Relaxed structures from a DFT study of the fcc Rh(111) / 28.4 O atoms per nm² / fcc Rh(111) junction

They can include metastable forms and reference structures, such as a clean host or a free molecule. Learned potentials proposed many of the starting structures, and made any amorphous part.

One of the parted halves (O4Rh43), relaxed in r2SCAN with the first 18 atoms held:
47
Lattice="8.0627 0 0 -4.0313 6.9825 0 0 0 37" pbc="T T F"
Rh 0.522 1.967 27.95
Rh 3.209 1.967 27.95
Rh 5.897 1.967 27.95
Rh -0.822 4.295 27.95
Rh 1.866 4.295 27.95
Rh 4.553 4.295 27.95
Rh -2.166 6.622 27.95
Rh 0.522 6.622 27.95
Rh 3.209 6.622 27.95
Rh 0.522 0.416 30.144
Rh 3.209 0.416 30.144
Rh 5.897 0.416 30.144
Rh -0.822 2.743 30.144
Rh 1.866 2.743 30.144
Rh 4.553 2.743 30.144
Rh -2.166 5.071 30.144
Rh 0.522 5.071 30.144
Rh 3.209 5.071 30.144
O 5.711 0.583 20.241
O -0.866 5.677 20.157
O 2.21 2.57 20.626
O 4.167 5.28 20.588
Rh 0.62 2.036 21.425
Rh 5.863 2.091 21.443
Rh 3.476 3.658 21.379
Rh -2.321 6.305 21.355
Rh 0.372 6.622 21.387
Rh 3.114 6.755 21.365
Rh -0.75 4.227 21.452
Rh 0.54 0.411 23.567
Rh 3.19 0.421 23.565
Rh 5.854 0.406 23.612
Rh -0.807 2.73 23.598
Rh 4.543 2.738 23.578
Rh 1.9 2.767 23.564
Rh -2.168 5.048 23.624
Rh 0.538 5.068 23.6
Rh 3.188 5.094 23.572
Rh 1.865 1.19 25.762
Rh 4.55 1.203 25.787
Rh 7.247 1.184 25.811
Rh 0.518 3.52 25.78
Rh 3.208 3.518 25.771
Rh 5.9 3.517 25.779
Rh 1.861 5.849 25.776
Rh 4.557 5.846 25.763
Rh -0.821 5.851 25.797

One of the parted halves (O4Rh45), relaxed in r2SCAN with the first 18 atoms held:
49
Lattice="8.0627 0 0 -4.0313 6.9825 0 0 0 37" pbc="T T F"
Rh 0 1.552 6.5
Rh 2.688 1.552 6.5
Rh 5.375 1.552 6.5
Rh -1.344 3.879 6.5
Rh 1.344 3.879 6.5
Rh 4.031 3.879 6.5
Rh -2.688 6.207 6.5
Rh 0 6.207 6.5
Rh 2.688 6.207 6.5
Rh 1.344 0.776 8.694
Rh 4.031 0.776 8.694
Rh 6.719 0.776 8.694
Rh 0 3.103 8.694
Rh 2.688 3.103 8.694
Rh 5.375 3.103 8.694
Rh -1.344 5.431 8.694
Rh 1.344 5.431 8.694
Rh 4.031 5.431 8.694
Rh 2.695 0.002 10.835
Rh 1.343 2.328 10.84
Rh 0.007 0.001 10.874
Rh 4.022 2.325 10.874
Rh 6.715 2.323 10.875
Rh 0.002 4.656 10.889
Rh 2.678 4.651 10.868
Rh 5.369 4.661 10.87
Rh 1.339 6.977 10.874
Rh -1.337 3.875 13.03
Rh 4.034 3.875 13.029
Rh 2.688 6.212 13.03
Rh -0.011 1.553 13.052
Rh 2.681 1.558 13.069
Rh 5.374 1.556 13.06
Rh 1.327 3.88 13.097
Rh -2.695 6.214 13.077
Rh -0.004 6.198 13.069
Rh 1.394 0.773 15.241
Rh 4.054 5.435 15.244
Rh 4.013 0.797 15.268
Rh 2.746 3.084 15.265
Rh 5.375 3.107 15.254
Rh -1.379 5.46 15.265
Rh 6.72 0.789 15.382
Rh 0.014 3.127 15.379
Rh 1.353 5.431 15.38
O 0.131 1.488 16.525
O -1.439 3.957 16.503
O 2.794 4.601 16.507
O 5.291 0.07 16.553

One of the parted halves (O12Rh50), relaxed in r2SCAN with the first 18 atoms held:
62
Lattice="8.0627 0 0 -4.0313 6.9825 0 0 0 37" pbc="T T F"
Rh 0.522 1.967 27.95
Rh 3.209 1.967 27.95
Rh 5.897 1.967 27.95
Rh -0.822 4.295 27.95
Rh 1.866 4.295 27.95
Rh 4.553 4.295 27.95
Rh -2.166 6.622 27.95
Rh 0.522 6.622 27.95
Rh 3.209 6.622 27.95
Rh 0.522 0.416 30.144
Rh 3.209 0.416 30.144
Rh 5.897 0.416 30.144
Rh -0.822 2.743 30.144
Rh 1.866 2.743 30.144
Rh 4.553 2.743 30.144
Rh -2.166 5.071 30.144
Rh 0.522 5.071 30.144
Rh 3.209 5.071 30.144
O -0.238 1.703 17.692
O 2.666 2.667 17.744
O 0.284 4.76 17.66
O 3.272 5.72 17.729
O 4.989 0.734 17.806
O -2.007 6.7 17.809
Rh -0.9 3.392 18.596
Rh 2.045 4.369 18.569
Rh 6.796 0.368 18.684
Rh 1.423 1.344 18.681
Rh 4.411 2.38 18.733
Rh -0.235 6.381 18.687
Rh 4.885 5.485 18.821
O 0.832 3.119 19.567
O 3.747 4.012 19.638
O -1.413 5.029 19.639
O 1.532 6.015 19.597
O 3.162 1.052 19.742
O 6.177 2.063 19.717
Rh 7.226 1.182 21.308
Rh 2.04 1.131 21.393
Rh 4.523 5.927 21.441
Rh 0.607 3.45 21.511
Rh 3.288 3.629 21.54
Rh -0.899 5.638 21.485
Rh 1.798 5.872 21.533
Rh 3.238 0.407 23.546
Rh 0.518 0.465 23.512
Rh -0.873 2.74 23.529
Rh 5.873 0.475 23.567
Rh 1.908 2.714 23.611
Rh 4.577 2.739 23.576
Rh -2.202 5.044 23.584
Rh 0.507 5.058 23.608
Rh 3.213 5.121 23.641
Rh 1.868 1.189 25.79
Rh 4.549 1.196 25.775
Rh 7.241 1.193 25.784
Rh 0.522 3.512 25.783
Rh 3.214 3.522 25.802
Rh 5.903 3.515 25.774
Rh -0.831 5.846 25.794
Rh 1.858 5.857 25.793
Rh 4.565 5.853 25.799

One of the parted halves (O2Rh45), relaxed in r2SCAN with the first 18 atoms held:
47
Lattice="8.0627 0 0 -4.0313 6.9825 0 0 0 37" pbc="T T F"
Rh 0 1.552 6.5
Rh 2.688 1.552 6.5
Rh 5.375 1.552 6.5
Rh -1.344 3.879 6.5
Rh 1.344 3.879 6.5
Rh 4.031 3.879 6.5
Rh -2.688 6.207 6.5
Rh 0 6.207 6.5
Rh 2.688 6.207 6.5
Rh 1.344 0.776 8.694
Rh 4.031 0.776 8.694
Rh 6.719 0.776 8.694
Rh 0 3.103 8.694
Rh 2.688 3.103 8.694
Rh 5.375 3.103 8.694
Rh -1.344 5.431 8.694
Rh 1.344 5.431 8.694
Rh 4.031 5.431 8.694
Rh 1.343 2.327 10.835
Rh 2.687 0.003 10.881
Rh 5.375 -0.001 10.876
Rh -1.344 2.331 10.881
Rh 4.026 2.329 10.873
Rh 2.685 4.649 10.873
Rh 0.002 4.651 10.88
Rh 5.373 4.653 10.867
Rh -4.029 6.979 10.881
Rh -0.004 1.551 13.043
Rh 4.033 3.881 13.042
Rh 0.001 6.209 13.043
Rh 2.69 1.549 13.084
Rh 5.38 1.546 13.059
Rh -1.325 3.871 13.068
Rh 1.342 3.885 13.086
Rh -2.686 6.23 13.068
Rh 2.685 6.217 13.059
Rh 2.729 3.129 15.194
Rh 5.358 3.152 15.197
Rh -1.379 5.414 15.211
Rh 4.065 5.396 15.194
Rh 1.386 0.764 15.283
Rh 4.026 0.792 15.302
Rh 0.007 3.152 15.286
Rh 1.351 5.425 15.302
Rh 6.733 0.786 15.392
O 0.125 1.628 16.513
O 1.283 6.953 16.546

One of the parted halves (O14Rh50), relaxed in r2SCAN with the first 18 atoms held:
64
Lattice="8.0627 0 0 -4.0313 6.9825 0 0 0 37" pbc="T T F"
Rh 0.522 1.967 27.95
Rh 3.209 1.967 27.95
Rh 5.897 1.967 27.95
Rh -0.822 4.295 27.95
Rh 1.866 4.295 27.95
Rh 4.553 4.295 27.95
Rh -2.166 6.622 27.95
Rh 0.522 6.622 27.95
Rh 3.209 6.622 27.95
Rh 0.522 0.416 30.144
Rh 3.209 0.416 30.144
Rh 5.897 0.416 30.144
Rh -0.822 2.743 30.144
Rh 1.866 2.743 30.144
Rh 4.553 2.743 30.144
Rh -2.166 5.071 30.144
Rh 0.522 5.071 30.144
Rh 3.209 5.071 30.144
O -0.262 1.7 17.603
O 2.576 2.649 17.624
O 5.418 3.725 17.645
O 0.243 4.755 17.567
O 3.212 5.713 17.583
O 4.911 0.71 17.651
O -2.055 6.71 17.689
Rh 6.736 0.351 18.547
Rh -0.888 3.4 18.505
Rh 1.994 4.366 18.458
Rh 1.368 1.322 18.62
Rh 4.307 2.361 18.572
Rh 4.84 5.471 18.641
Rh -0.29 6.38 18.582
O 6.116 2.019 19.497
O 0.82 3.104 19.505
O 3.666 4.016 19.506
O 1.477 6.013 19.506
O 3.129 1.051 19.635
O -1.447 5.043 19.59
Rh 4.348 6.215 21.203
Rh 2.047 1.128 21.355
Rh 6.619 1.522 21.363
Rh 3.361 3.743 21.434
Rh 0.615 3.417 21.46
Rh -1.002 5.605 21.462
Rh 1.736 5.865 21.466
O 4.909 2.48 21.722
Rh 3.209 0.381 23.547
Rh 0.518 0.47 23.485
Rh 5.888 0.406 23.621
Rh -0.814 2.748 23.596
Rh 1.924 2.716 23.575
Rh 4.609 2.712 23.612
Rh 0.504 5.047 23.583
Rh -2.213 5.085 23.61
Rh 3.223 5.151 23.596
Rh 1.87 1.183 25.776
Rh 4.552 1.19 25.788
Rh 7.243 1.189 25.793
Rh 0.536 3.505 25.784
Rh 3.218 3.518 25.767
Rh 5.901 3.517 25.788
Rh -0.824 5.839 25.791
Rh 1.868 5.835 25.798
Rh 4.563 5.854 25.791
